Relaxed crystal structures

BiAlO3 (Cc), relaxed in r2SCAN:
{"group": "Cc", "cell": {"a": 10.409, "b": 5.541, "c": 5.547, "beta": 110.47}, "sites": [["Bi", "4a", 0.16, 0.6887, 0.53], ["Al", "4a", -0.0479, 0.1586, 0.3649], ["O", "4a", 0.0276, 0.4235, 0.2989], ["O", "4a", 0.7721, 0.1433, 0.2518], ["O", "4a", 0.0084, 0.063, 0.6905]]}

BiAlO3 (P-1), relaxed in r2SCAN:
{"group": "P-1", "cell": {"a": 5.686, "b": 5.033, "c": 5.446, "alpha": 85.39, "beta": 77.49, "gamma": 97.75}, "sites": [["Bi", "2i", 0.2008, 0.939, 0.2017], ["Al", "2i", 0.3683, 0.5042, 0.7259], ["O", "2i", 0.4094, 0.7865, 0.8903], ["O", "2i", 0.1406, 0.2507, 0.8999], ["O", "2i", 0.6639, 0.4188, 0.5916]]}

BiAlO3 (Pna21), no spin, relaxed in r2SCAN:
{"group": "Pna2_1", "cell": {"a": 6.553, "b": 10.432, "c": 4.784}, "sites": [["Bi", "4a", 0.6051, 0.1446, 0.55], ["Al", "4a", 0.1425, 0.0308, 0.5905], ["O", "4a", 0.2552, 0.1795, 0.6823], ["O", "4a", 0.3444, 0.9479, 0.4301], ["O", "4a", 0.0777, -0.0573, 0.8919]]}

BiAlO3 (P212121), no spin, relaxed in r2SCAN:
{"group": "P2_12_12_1", "cell": {"a": 6.435, "b": 9.974, "c": 4.599}, "sites": [["Bi", "4a", 0.8518, 0.1602, 0.7756], ["Al", "4a", 0.3948, 0.0417, 0.8052], ["O", "4a", 0.5068, 0.1906, -0.0592], ["O", "4a", 0.6086, 0.9749, 0.6188], ["O", "4a", 0.325, 0.9313, 0.0885]]}

BiAlO3 (P212121), relaxed in r2SCAN:
{"group": "P2_12_12_1", "cell": {"a": 6.435, "b": 9.972, "c": 4.599}, "sites": [["Bi", "4a", 0.8517, 0.1603, 0.7753], ["Al", "4a", 0.3947, 0.0417, 0.8049], ["O", "4a", 0.5068, 0.1906, -0.0593], ["O", "4a", 0.6086, 0.975, 0.6183], ["O", "4a", 0.325, 0.9313, 0.088]]}

BiAlO3 (Pna21), no spin, relaxed in r2SCAN:
{"group": "Pna2_1", "cell": {"a": 10.235, "b": 6.113, "c": 4.804}, "sites": [["Bi", "4a", 0.1585, 0.6173, 0.765], ["Al", "4a", 0.0659, 0.1274, 0.7974], ["O", "4a", 0.228, 0.1154, 0.8986], ["O", "4a", 1.0385, 0.3664, 0.6089], ["O", "4a", 0.9576, 0.1085, 0.0854]]}

BiAlO3 (Pna21), relaxed in r2SCAN:
{"group": "Pna2_1", "cell": {"a": 10.235, "b": 6.113, "c": 4.803}, "sites": [["Bi", "4a", 0.1585, 0.6174, 0.765], ["Al", "4a", 0.0659, 0.1274, 0.7975], ["O", "4a", 0.228, 0.1151, 0.8985], ["O", "4a", 0.0385, 0.3665, 0.6091], ["O", "4a", 0.9576, 0.1084, 0.0854]]}

BiAlO3 (Pnma), no spin, relaxed in r2SCAN:
{"group": "Pnma", "cell": {"a": 10.466, "b": 3.763, "c": 6.776}, "sites": [["Bi", "4c", 0.158, 0.25, 0.0714], ["Al", "4c", 0.0353, 0.25, 0.6473], ["O", "4c", 0.0083, 0.25, 0.3815], ["O", "4c", 0.1954, 0.25, 0.7345], ["O", "4c", 0.4563, 0.25, 0.6137]]}

BiAlO3 (P21/c), no spin, relaxed in r2SCAN:
{"group": "P2_1/c", "cell": {"a": 6.529, "b": 4.705, "c": 10.347, "beta": 100.48}, "sites": [["Bi", "4e", 0.8678, 0.7756, 0.0978], ["Al", "4e", 0.3496, 0.7919, 0.211], ["O", "4e", 0.1882, 0.9016, 0.0638], ["O", "4e", 0.1459, 0.617, 0.2737], ["O", "4e", 0.4406, 0.082, 0.3103]]}

BiAlO3 (P212121), no spin, relaxed in r2SCAN:
{"group": "P2_12_12_1", "cell": {"a": 6.24, "b": 10.35, "c": 4.653}, "sites": [["Bi", "4a", 0.8681, 0.1507, 0.1555], ["Al", "4a", 0.3767, 0.0694, 0.1771], ["O", "4a", 0.3661, 0.2349, 0.2402], ["O", "4a", 0.6154, 0.0352, 0.9952], ["O", "4a", 0.3612, 0.9672, 0.4805]]}

BiAlO3 (P21), relaxed in r2SCAN:
{"group": "P2_1", "cell": {"a": 6.118, "b": 4.886, "c": 5.141, "beta": 106.51}, "sites": [["Bi", "2a", 0.6643, 0.766, 0.3295], ["Al", "2a", 0.1617, 0.7764, 0.1047], ["O", "2a", 0.3291, 0.8827, 0.429], ["O", "2a", 0.3852, 0.5957, 1.0267], ["O", "2a", 0.065, 0.0583, 0.8906]]}

BiAlO3 (Pca21), relaxed in r2SCAN:
{"group": "Pca2_1", "cell": {"a": 20.624, "b": 4.666, "c": 6.493}, "sites": [["Bi", "4a", 0.9548, 0.8041, 0.602], ["Bi", "4a", 0.8035, 0.2885, 0.3955], ["Al", "4a", 0.895, 0.8353, 0.1389], ["Al", "4a", 0.8591, 0.339, 0.8508], ["O", "4a", 0.9676, 0.9589, 0.2541], ["O", "4a", 0.8573, 0.6634, 0.3474], ["O", "4a", 0.846, 0.1298, 0.0702], ["O", "4a", 0.7848, 0.4481, 0.7398], ["O", "4a", 0.897, 0.1642, 0.6439], ["O", "4a", 0.9093, 0.6296, 0.918]]}

BiAlO3 (P212121), relaxed in r2SCAN:
{"group": "P2_12_12_1", "cell": {"a": 6.239, "b": 10.347, "c": 4.653}, "sites": [["Bi", "4a", 0.868, 0.1508, 0.1557], ["Al", "4a", 0.3768, 0.0693, 0.1773], ["O", "4a", 0.3666, 0.2349, 0.2403], ["O", "4a", 0.6155, 0.0351, 0.9953], ["O", "4a", 0.3612, 0.9672, 0.4808]]}
